Relaxed point defects in Cd2ZnTe3 (Cc)

Each is one defect in a periodic cell, named by the atoms that it adds and removes. Nearby atoms may have rearranged, and its site needn't be the most stable one. Unless it was free, the lattice is the bulk crystal's, which may come from another functional.

One Te vacancy (Cd20Te29Zn10), relaxed in r2SCAN+rVV10:
59
Lattice="-10.3493 0 7.3279 -9.1272 -6.7708 -7.3512 -10.3493 -13.5416 7.3279" pbc="T T T"
Te -9.038 -5.619 -4.494
Cd -10.392 -7.967 -3.702
Te -14.388 -10.017 -0.985
Te -14.061 -5.698 -0.999
Te -6.595 -5.73 -1.028
Te -18.247 -16.804 -0.862
Te -18.006 -7.855 -0.864
Te -10.274 -7.837 -0.879
Cd -11.19 -5.13 -0.362
Cd -8.495 -3.61 -0.376
Cd -11.724 -10.115 -0.055
Cd -15.637 -12.373 -0.035
Cd -19.418 -10.169 -0.018
Zn -7.772 -7.881 -0.032
Zn -15.46 -7.786 -0.038
Zn -19.514 -14.671 0.088
Te -11.504 -5.555 2.546
Te -7.942 -3.522 2.543
Te -15.568 -7.785 2.622
Te -7.795 -7.772 2.647
Te -3.925 -1.006 2.627
Te -15.654 -17.063 2.814
Te -19.613 -14.759 2.792
Te -23.265 -12.387 2.77
Te -15.479 -12.421 2.789
Te -19.474 -10.348 2.799
Te -11.743 -10.276 2.77
Te -23.179 -17.056 2.95
Cd -5.278 -3.314 3.514
Zn -20.756 -12.53 3.598
Cd -12.9 -7.818 3.565
Zn -16.882 -5.73 3.648
Zn -9.091 -5.647 3.634
Cd -12.963 -3.392 3.617
Zn -24.584 -19.173 3.677
Cd -16.931 -14.67 3.682
Zn -12.998 -12.422 3.692
Cd -16.802 -10.096 3.704
Cd -9.067 -10.077 3.663
Cd -20.636 -17.088 4.45
Te -13.072 -12.555 6.338
Te -20.736 -12.46 6.292
Te -9.141 -5.781 6.317
Te -12.835 -7.867 6.418
Te -12.982 -3.239 6.437
Te -16.939 -14.884 6.495
Te -24.566 -14.699 6.452
Te -16.821 -10.052 6.529
Cd -25.912 -17.075 7.337
Zn -14.378 -14.696 7.299
Cd -14.288 -5.593 7.302
Cd -18.063 -12.455 7.354
Cd -10.418 -12.397 7.354
Cd -14.13 -10.166 7.45
Zn -22.304 -14.094 7.512
Te -22.035 -14.533 10.042
Te -17.961 -12.363 10.174
Cd -15.488 -7.948 10.949
Cd -19.328 -14.693 10.989
